Relaxed point defects in Se2O5 (P21/c)

Each is one defect in a periodic cell, named by the atoms that it adds and removes. Nearby atoms may have rearranged, and its site needn't be the most stable one. Unless it was free, the lattice is the bulk crystal's, which may come from another functional.

F in place of one O atom (FO79Se32, charge +1), loosely relaxed in r2SCAN+rVV10:
112
Lattice="8.9885 -6.9557 -0.0303 8.9885 6.9557 -0.0303 -0.5154 0 13.5801" pbc="T T T"
O 9.925 -5.925 0.445
O 14.403 1.094 0.446
O 5.435 1.105 0.49
O 9.863 1.166 0.483
O 8.054 -4.204 1.573
O 3.496 2.742 1.631
O 12.481 2.747 1.591
Se 8.937 -5.547 1.678
Se 4.448 1.443 1.731
Se 13.425 1.443 1.69
Se 12.74 -1.696 1.83
Se 8.931 1.469 1.766
O 7.973 2.767 1.752
O 5.368 -1.762 1.894
O 14.341 -1.754 1.859
Se 3.767 -1.701 1.854
Se 8.234 -1.666 1.907
O 9.837 -1.717 1.918
Se 8.22 5.236 1.872
O 9.82 5.184 1.913
O 12.346 0.14 2.045
O 16.822 0.141 2.002
O 3.378 0.133 2.08
O 7.859 0.155 2.134
O 9.998 -5.54 3.052
O 5.495 1.476 3.1
O 10.016 1.464 3.114
O 14.479 1.475 3.055
O 12.229 -1.969 3.649
O 3.248 -1.984 3.668
O 7.753 -1.953 3.725
O 7.722 5.028 3.702
O 9.887 -3.352 4.624
O 9.86 3.639 4.647
O 5.368 -3.353 4.665
O 5.359 3.608 4.666
O 7.903 -5.304 4.816
Se 9.502 -5.276 4.836
O 12.364 1.701 4.83
O 3.374 1.695 4.866
O 7.913 1.68 4.884
Se 4.975 1.764 4.902
Se 9.511 1.767 4.904
Se 13.965 1.76 4.863
Se 8.848 -2.082 5.047
Se 4.298 -2.05 5.032
Se 13.283 -2.042 5.01
Se 8.796 4.924 5.039
O 14.232 -0.742 5.138
O 5.249 -0.752 5.162
O 0.746 -0.723 5.23
O 9.731 -0.756 5.287
O 7.827 -2.505 6.279
O 3.314 -2.408 6.272
O 12.302 -2.402 6.251
O 7.81 4.549 6.281
O 9.71 -4.712 7.241
O 14.153 2.36 7.238
O 5.161 2.368 7.276
O 9.698 2.365 7.282
Se 8.026 -1.907 8.366
O 3.232 0.733 8.439
O 12.214 0.741 8.412
O 16.718 0.679 8.408
Se 8.712 -5 8.479
O 9.613 -1.81 8.471
O 7.826 0.702 8.535
Se 4.177 2.038 8.52
Se 13.177 2.035 8.49
Se 8.69 2.057 8.507
Se 7.961 5.156 8.534
Se 3.525 -1.77 8.624
Se 12.491 -1.773 8.603
O 5.126 -1.707 8.646
O 9.557 5.213 8.614
O 7.61 -3.665 8.711
O 14.09 -1.713 8.656
O 12.092 -3.61 8.837
O 7.555 3.329 8.756
O 12.121 3.353 8.844
O 9.703 -4.942 9.884
O 5.227 2.017 9.889
O 14.231 1.999 9.854
O 9.731 2.204 9.906
O 3.006 -1.476 10.444
O 11.944 -1.495 10.42
O 7.431 5.375 10.448
O 7.478 -1.706 10.469
O 9.524 -0.062 11.314
O 14.067 -0.126 11.423
O 0.577 -0.187 11.452
O 5.12 -0.115 11.453
O 12.101 1.803 11.618
O 7.63 1.998 11.634
Se 9.223 -5.33 11.699
O 7.625 -5.208 11.684
Se 8.381 -1.183 11.729
Se 4.71 1.725 11.695
Se 13.701 1.722 11.662
O 3.108 1.763 11.655
Se 9.23 2.012 11.667
Se 4.044 -1.422 11.814
Se 12.991 -1.426 11.787
Se 8.463 5.469 11.776
O 4.993 -2.722 11.939
O 13.936 -2.729 11.907
O 9.504 4.203 11.91
F 9.424 -2.535 12.078
O 12.002 -1.079 13.025
O 3.062 -1.066 13.054
O 7.527 -0.953 13.069
O 7.541 5.793 13.061

F in place of one O atom (FO79Se32, charge -1), loosely relaxed in r2SCAN+rVV10:
112
Lattice="8.9885 -6.9557 -0.0303 8.9885 6.9557 -0.0303 -0.5154 0 13.5801" pbc="T T T"
O 9.905 -5.861 0.399
O 14.425 1.04 0.441
O 9.868 1.013 0.454
O 5.43 1.072 0.498
O 8.02 -4.197 1.573
O 3.509 2.736 1.623
O 8.019 2.746 1.569
O 12.536 2.739 1.561
Se 8.96 -5.506 1.679
Se 4.451 1.433 1.736
Se 8.951 1.437 1.729
Se 13.465 1.426 1.686
Se 3.743 -1.701 1.84
Se 12.705 -1.7 1.846
O 5.342 -1.76 1.893
O 14.305 -1.79 1.889
O 9.865 5.227 1.881
Se 8.259 5.271 1.873
O 16.848 0.158 1.98
Se 8.272 -1.705 2.082
O 9.875 -1.719 2.068
O 3.373 0.132 2.104
O 12.376 0.148 2.089
O 7.887 0.181 2.236
O 10.019 -5.489 3.008
O 10.065 1.547 3.024
O 14.533 1.5 3.04
O 5.503 1.486 3.104
O 7.758 5.051 3.649
O 3.206 -2.022 3.655
O 12.197 -1.98 3.661
O 7.77 -1.935 3.846
F 9.927 -3.433 4.638
O 9.919 3.734 4.609
O 5.353 -3.334 4.691
O 5.366 3.632 4.666
O 7.928 -5.127 4.834
O 12.434 1.673 4.806
O 7.977 1.867 4.824
Se 9.53 -5.13 4.878
O 3.405 1.727 4.879
Se 9.587 1.713 4.891
Se 5.005 1.81 4.911
Se 14.034 1.762 4.853
Se 4.2 -2.095 5.045
Se 13.263 -2.029 5.01
Se 8.864 4.958 5.009
O 14.215 -0.731 5.111
O 9.522 -0.306 5.129
O 5.118 -0.771 5.209
O 0.732 -0.631 5.186
Se 7.907 -0.868 5.264
O 7.843 4.61 6.232
O 3.234 -2.482 6.282
O 12.298 -2.388 6.257
O 8.068 -2.133 6.405
O 9.769 -4.682 7.244
O 9.767 2.421 7.237
O 14.12 2.401 7.238
O 5.144 2.417 7.277
O 7.745 0.725 8.01
O 7.764 -6.25 8.402
Se 8.714 -4.946 8.447
Se 8.016 -1.81 8.389
O 3.251 0.725 8.414
O 12.238 0.715 8.379
Se 8.722 1.968 8.394
Se 4.182 2.037 8.524
Se 13.166 2.03 8.491
O 7.595 -3.627 8.568
Se 12.45 -1.781 8.634
O 9.601 -1.739 8.62
Se 8.002 5.124 8.584
O 9.602 5.228 8.64
Se 3.46 -1.794 8.651
O 5.06 -1.724 8.656
O 14.051 -1.715 8.676
O 12.097 -3.631 8.893
O 7.67 3.26 8.853
O 12.094 3.318 8.909
O 9.663 1.675 9.776
O 14.241 1.971 9.839
O 9.653 -4.823 9.875
O 5.257 1.969 9.872
O 11.937 -1.491 10.444
O 7.479 5.425 10.371
O 2.967 -1.472 10.457
O 7.445 -1.686 10.553
O 14.098 -0.161 11.404
O 0.562 -0.105 11.385
O 5.113 -0.162 11.454
O 9.517 -0.268 11.586
O 3.14 1.747 11.635
O 12.113 1.725 11.599
Se 13.714 1.68 11.647
O 7.564 -5.171 11.674
Se 9.165 -5.209 11.705
Se 9.154 1.504 11.689
O 7.555 1.635 11.659
Se 4.741 1.686 11.684
Se 8.543 5.503 11.74
Se 4.014 -1.438 11.827
Se 13.013 -1.447 11.793
O 9.495 4.205 11.806
O 13.942 -2.763 11.888
Se 8.36 -1.584 11.92
O 4.913 -2.77 11.955
O 9.395 -2.826 12.152
O 12.059 -1.08 13.048
O 7.558 5.825 12.981
O 3.038 -1.051 13.064
O 7.457 -1.167 13.204

F in place of one O atom (FO79Se32, atomic moments summing to 0.9 μB), loosely relaxed in r2SCAN+rVV10:
112
Lattice="8.9885 -6.9557 -0.0303 8.9885 6.9557 -0.0303 -0.5154 0 13.5801" pbc="T T T"
O 9.939 -5.84 0.414
O 14.391 1.144 0.443
O 5.424 1.155 0.495
O 9.904 1.229 0.473
O 8.098 -4.115 1.573
Se 8.967 -5.471 1.668
O 12.493 -4.182 1.678
Se 13.441 1.466 1.712
O 12.505 2.781 1.679
Se 12.72 -1.673 1.84
Se 4.453 1.469 1.75
Se 8.958 1.496 1.753
O 8.036 2.816 1.793
Se 3.751 -1.666 1.854
O 5.351 -1.718 1.895
O 14.319 -1.74 1.901
Se 8.275 -1.621 1.879
O 9.875 -1.62 1.9
O 16.804 0.231 1.901
Se 8.233 5.341 1.895
O 9.835 5.303 1.917
O 12.353 0.17 2.049
O 3.367 0.162 2.074
O 7.842 0.206 2.053
O 10.006 -5.544 3.025
O 10.058 1.385 3.086
O 5.499 1.466 3.12
O 14.522 1.474 3.059
O 3.241 -1.95 3.683
O 7.793 -1.857 3.745
O 12.176 -1.936 3.658
O 7.732 5.207 3.704
O 9.761 3.621 4.475
F 9.861 -3.456 4.591
O 5.32 3.64 4.645
O 5.382 -3.329 4.661
O 7.92 -5.204 4.815
O 12.428 1.698 4.821
Se 9.52 -5.17 4.86
O 7.979 1.58 4.881
Se 9.633 1.626 4.89
O 3.389 1.693 4.896
Se 4.984 1.813 4.924
Se 14.029 1.768 4.865
Se 4.271 -2.065 5.047
Se 13.223 -2.022 5.018
Se 8.831 4.915 5.025
O 9.67 -0.418 5.12
Se 8.037 -0.949 5.193
O 5.213 -0.756 5.221
O 14.178 -0.73 5.165
O 0.795 -0.764 5.309
O 7.825 4.49 6.242
O 3.287 -2.448 6.274
O 12.247 -2.412 6.251
O 7.986 -2.122 6.35
O 9.644 -4.539 7.231
O 9.702 2.337 7.22
O 14.134 2.389 7.232
O 5.136 2.408 7.263
O 7.72 0.677 8.188
O 12.216 0.716 8.347
O 16.74 0.702 8.328
O 3.223 0.718 8.366
Se 8.674 1.961 8.415
Se 8.682 -4.941 8.47
Se 4.156 2.025 8.499
Se 13.16 2.019 8.471
Se 7.984 5.124 8.538
Se 3.468 -1.798 8.64
Se 12.441 -1.794 8.619
O 14.042 -1.732 8.643
O 9.583 5.205 8.586
O 5.069 -1.729 8.667
O 7.557 -3.648 8.8
Se 7.957 -1.833 8.754
O 9.558 -1.769 8.817
O 12.077 -3.639 8.873
O 7.643 3.265 8.856
O 12.087 3.315 8.871
O 9.702 -4.951 9.846
O 9.702 1.763 9.791
O 5.231 1.941 9.844
O 14.219 1.95 9.827
O 2.965 -1.477 10.443
O 11.949 -1.493 10.437
O 7.463 5.438 10.352
O 7.462 -1.652 10.609
O 0.597 -0.185 11.425
O 14.108 -0.167 11.428
O 5.11 -0.165 11.465
O 9.592 -0.224 11.536
Se 9.197 1.626 11.606
O 3.121 1.73 11.621
O 7.597 1.684 11.573
O 12.103 1.714 11.59
Se 13.704 1.672 11.637
Se 9.21 -5.321 11.687
O 7.609 -5.241 11.66
Se 4.721 1.681 11.662
O 9.491 4.146 11.724
Se 8.519 5.438 11.712
Se 4.01 -1.452 11.814
Se 13.025 -1.463 11.783
O 4.927 -2.773 11.923
Se 8.527 -1.519 11.943
O 4.966 4.175 11.89
O 9.474 -2.808 12.142
O 12.07 -1.11 13.043
O 7.574 5.723 12.987
O 3.036 -1.08 13.054
O 7.54 -1.099 13.168

F in place of one O atom (FO79Se32, charge +1), loosely relaxed in HSE06:
112
Lattice="8.9885 -6.9557 -0.0303 8.9885 6.9557 -0.0303 -0.5154 0 13.5801" pbc="T T T"
O 9.948 -5.761 0.505
O 5.411 1.181 0.496
O 14.387 1.159 0.467
O 9.948 1.257 0.467
O 12.468 -4.194 1.632
O 8.01 2.843 1.627
O 12.48 2.77 1.626
Se 8.945 -5.499 1.725
Se 8.252 -1.543 1.692
Se 4.438 1.484 1.735
Se 13.413 1.474 1.703
Se 8.958 1.559 1.687
Se 8.207 5.333 1.653
O 9.786 5.257 1.737
O 8.089 -4.159 1.775
Se 3.778 -1.669 1.832
O 5.363 -1.746 1.832
Se 12.725 -1.664 1.813
O 14.311 -1.744 1.845
O 9.829 -1.64 1.767
O 7.883 0.237 1.936
O 16.816 0.176 1.864
O 12.367 0.16 2.028
O 3.416 0.152 2.059
O 9.948 -5.659 3.126
O 5.461 1.537 3.102
O 9.934 1.546 3.086
O 14.434 1.513 3.072
O 3.315 -1.953 3.642
O 12.229 -1.957 3.614
O 7.741 5.156 3.613
O 7.755 -1.784 3.655
F 9.749 -3.112 4.634
O 9.811 3.739 4.626
O 5.362 -3.333 4.698
O 5.311 3.639 4.696
O 12.365 1.754 4.842
Se 9.491 -5.743 4.896
O 7.914 -5.619 4.889
O 3.386 1.707 4.873
Se 4.971 1.809 4.897
O 7.9 1.795 4.873
Se 9.483 1.848 4.882
Se 13.952 1.798 4.865
Se 8.725 4.984 4.928
Se 4.326 -2.009 5.014
Se 13.237 -2.012 4.989
Se 8.683 -1.806 5.019
O 0.817 -0.676 5.059
O 5.266 -0.718 5.115
O 14.164 -0.714 5.104
O 9.672 -0.564 5.22
O 12.256 -2.359 6.212
O 3.339 -2.322 6.242
O 7.847 4.813 6.244
O 7.832 -2.334 6.263
O 9.622 2.361 7.244
O 9.57 -4.837 7.274
O 5.134 2.321 7.279
O 14.135 2.303 7.257
O 3.24 0.692 8.431
O 7.771 0.672 8.387
O 12.225 0.698 8.417
Se 4.166 1.992 8.516
Se 8.666 1.991 8.483
Se 13.163 1.991 8.495
Se 8.638 -5.023 8.561
Se 12.461 -1.832 8.618
O 14.047 -1.761 8.618
O 16.676 0.649 8.596
Se 7.981 -1.866 8.687
Se 3.501 -1.825 8.654
O 5.086 -1.753 8.673
O 9.565 -1.804 8.697
Se 7.958 5.128 8.703
O 9.543 5.208 8.711
O 7.604 -3.683 8.809
O 12.099 -3.658 8.809
O 7.608 3.284 8.824
O 12.118 3.308 8.81
O 9.708 1.952 9.842
O 9.692 -4.96 9.911
O 5.196 1.953 9.877
O 14.187 1.96 9.861
O 12.008 -1.562 10.425
O 7.529 -1.626 10.515
O 3.028 -1.549 10.455
O 7.504 5.331 10.507
O 9.595 -0.184 11.447
O 14.074 -0.166 11.431
O 0.584 -0.174 11.479
O 5.095 -0.163 11.47
Se 9.257 1.682 11.63
O 12.132 1.745 11.634
O 7.674 1.76 11.629
Se 9.257 -5.259 11.694
O 7.674 -5.169 11.714
O 3.152 1.745 11.664
Se 4.738 1.668 11.676
Se 13.718 1.665 11.65
Se 4.052 -1.473 11.818
Se 8.574 -1.478 11.847
Se 13.035 -1.477 11.785
Se 8.569 5.475 11.831
O 4.986 -2.765 11.938
O 4.986 4.189 11.936
O 9.49 4.182 12.006
O 9.488 -2.772 12.061
O 3.079 -1.122 13.047
O 12.067 -1.127 13.018
O 7.59 -1.073 13.076
O 7.571 5.844 13.057

F in place of one O atom (FO79Se32, atomic moments summing to 0.8 μB), loosely relaxed in HSE06:
112
Lattice="8.9885 -6.9557 -0.0303 8.9885 6.9557 -0.0303 -0.5154 0 13.5801" pbc="T T T"
O 9.899 -5.82 0.469
O 5.403 1.201 0.497
O 9.866 1.199 0.475
O 14.38 1.167 0.459
O 12.471 -4.161 1.634
O 12.5 2.803 1.628
Se 8.951 -5.492 1.727
O 8.061 -4.165 1.668
Se 4.43 1.509 1.734
Se 8.92 1.506 1.733
Se 13.418 1.496 1.699
O 7.975 2.794 1.68
O 5.325 -1.718 1.837
Se 3.742 -1.633 1.831
Se 12.695 -1.64 1.836
O 9.847 -1.692 1.938
O 14.28 -1.729 1.875
Se 8.263 -1.649 1.902
O 9.801 5.24 1.876
Se 8.215 5.313 1.859
O 3.39 0.187 2.041
O 12.358 0.196 2.023
O 16.834 0.177 1.952
O 7.891 0.192 2.108
O 9.97 -5.562 3.079
O 5.452 1.546 3.104
O 14.458 1.523 3.058
O 9.989 1.564 3.069
O 7.716 -1.949 3.646
O 12.212 -1.898 3.64
O 3.278 -1.907 3.653
O 7.761 5.085 3.682
F 9.857 -3.477 4.589
O 9.855 3.685 4.628
O 5.348 -3.306 4.667
O 5.302 3.678 4.673
O 12.422 1.735 4.841
Se 14.01 1.806 4.849
O 7.931 -5.205 4.857
Se 9.518 -5.168 4.882
O 3.41 1.728 4.894
O 7.963 1.787 4.854
Se 4.992 1.856 4.896
Se 9.561 1.866 4.859
Se 4.293 -2.011 5.006
Se 13.24 -1.971 4.996
Se 8.795 4.969 5.032
O 5.259 -0.729 5.126
O 14.19 -0.688 5.105
O 9.595 -0.568 5.081
Se 8.08 -1.172 5.152
O 0.749 -0.71 5.237
O 3.334 -2.334 6.248
O 12.271 -2.315 6.227
O 7.881 -2.337 6.272
O 7.83 4.566 6.252
O 14.135 2.321 7.248
O 9.631 -4.613 7.299
O 5.128 2.336 7.278
O 9.679 2.361 7.253
O 7.777 0.687 8.301
O 3.234 0.695 8.411
O 12.222 0.696 8.379
O 16.727 0.684 8.399
Se 8.674 -4.977 8.53
Se 4.16 1.995 8.512
Se 8.692 1.991 8.463
Se 13.165 1.983 8.481
Se 12.444 -1.826 8.616
O 14.03 -1.746 8.613
Se 7.973 5.12 8.617
O 9.558 5.202 8.628
Se 7.966 -1.857 8.718
Se 3.48 -1.824 8.652
O 9.553 -1.778 8.742
O 5.067 -1.74 8.667
O 12.103 -3.66 8.834
O 7.634 3.279 8.828
O 12.131 3.299 8.83
O 7.61 -3.677 8.88
O 9.703 1.895 9.835
O 14.193 1.912 9.842
O 9.688 -5.034 9.899
O 5.2 1.917 9.865
O 3.021 -1.542 10.445
O 11.996 -1.537 10.415
O 7.512 5.397 10.417
O 7.503 -1.578 10.501
O 14.086 -0.192 11.446
O 0.586 -0.2 11.511
O 5.096 -0.182 11.479
O 9.591 -0.187 11.462
Se 13.73 1.638 11.642
O 7.646 1.723 11.608
Se 9.231 1.652 11.636
O 12.144 1.716 11.628
Se 9.229 -5.325 11.704
O 7.644 -5.237 11.692
O 3.157 1.73 11.654
Se 4.742 1.654 11.667
Se 4.05 -1.489 11.809
Se 13.035 -1.501 11.768
O 9.49 4.145 11.837
Se 8.538 5.431 11.781
O 4.975 -2.79 11.901
Se 8.55 -1.481 11.853
O 4.977 4.156 11.87
O 9.47 -2.782 11.98
O 3.077 -1.157 13.043
O 12.079 -1.18 13.016
O 7.565 5.713 13.025
O 7.587 -1.099 13.076

F in place of one O atom (FO79Se32, charge -1), loosely relaxed in HSE06:
112
Lattice="8.9885 -6.9557 -0.0303 8.9885 6.9557 -0.0303 -0.5154 0 13.5801" pbc="T T T"
O 9.877 -5.798 0.423
O 5.405 1.136 0.51
O 9.851 1.079 0.488
O 14.394 1.112 0.464
O 8.011 -4.166 1.607
O 12.493 -4.184 1.611
O 8.022 2.779 1.61
O 12.522 2.775 1.593
Se 8.94 -5.466 1.693
Se 4.436 1.477 1.742
Se 13.445 1.473 1.705
Se 3.726 -1.658 1.843
Se 12.7 -1.655 1.846
Se 8.936 1.473 1.751
O 14.285 -1.754 1.865
O 5.31 -1.736 1.881
Se 8.243 5.31 1.872
O 9.834 5.253 1.86
O 16.863 0.187 1.969
Se 8.258 -1.661 2.108
O 9.844 -1.698 2.072
O 3.388 0.167 2.079
O 12.389 0.181 2.068
O 7.89 0.21 2.214
O 9.983 -5.45 3.019
O 5.462 1.536 3.108
O 10.027 1.569 3.053
O 14.491 1.551 3.055
O 3.236 -1.97 3.645
O 12.24 -1.928 3.648
O 7.789 5.102 3.642
O 7.803 -1.858 3.867
F 9.932 -3.442 4.648
O 9.899 3.762 4.618
O 5.334 -3.3 4.707
O 5.35 3.671 4.682
O 7.96 -5.119 4.847
O 12.455 1.702 4.832
O 7.988 1.905 4.837
Se 9.549 -5.128 4.864
O 3.426 1.766 4.893
Se 9.588 1.754 4.882
Se 14.04 1.808 4.855
Se 5.01 1.859 4.903
Se 4.212 -2.05 5.028
Se 13.278 -1.981 4.996
Se 8.867 4.994 4.995
O 14.221 -0.692 5.088
O 9.506 -0.235 5.135
O 5.119 -0.735 5.18
O 0.735 -0.612 5.161
Se 7.91 -0.808 5.275
O 12.324 -2.318 6.239
O 7.866 4.674 6.221
O 3.255 -2.416 6.259
O 8.101 -2.07 6.409
O 9.761 -4.767 7.249
O 9.75 2.347 7.265
O 14.098 2.34 7.251
O 5.129 2.353 7.288
O 7.751 0.69 8.07
Se 8.699 -4.987 8.432
Se 8.031 -1.847 8.374
O 3.253 0.694 8.427
O 12.235 0.686 8.4
O 16.747 0.674 8.367
Se 8.715 1.931 8.421
O 7.623 -3.656 8.499
Se 4.174 1.996 8.529
Se 13.155 1.989 8.5
O 5.033 -1.753 8.624
O 9.6 -1.766 8.611
Se 12.447 -1.824 8.637
Se 7.995 5.082 8.588
O 9.579 5.196 8.622
Se 3.448 -1.836 8.651
O 14.033 -1.745 8.655
O 7.688 3.235 8.831
O 12.116 -3.662 8.863
O 12.11 3.288 8.88
O 9.628 1.659 9.812
O 14.203 1.923 9.846
O 9.606 -4.883 9.865
O 5.221 1.92 9.875
O 3.009 -1.521 10.446
O 11.981 -1.538 10.433
O 7.512 5.371 10.374
O 7.489 -1.73 10.534
O 14.082 -0.191 11.432
O 0.539 -0.14 11.412
O 5.097 -0.191 11.472
O 9.494 -0.301 11.605
Se 13.728 1.639 11.645
O 12.142 1.704 11.618
Se 9.168 -5.254 11.679
O 7.582 -5.211 11.675
Se 9.166 1.461 11.686
Se 4.752 1.641 11.676
O 7.582 1.612 11.663
O 3.166 1.718 11.65
Se 8.549 5.462 11.738
Se 4.033 -1.482 11.813
Se 13.025 -1.488 11.783
O 9.501 4.181 11.811
O 4.923 -2.803 11.924
Se 8.376 -1.633 11.903
O 4.957 4.163 11.899
O 9.398 -2.868 12.117
O 3.067 -1.118 13.045
O 12.079 -1.141 13.031
O 7.576 5.76 12.978
O 7.483 -1.25 13.187
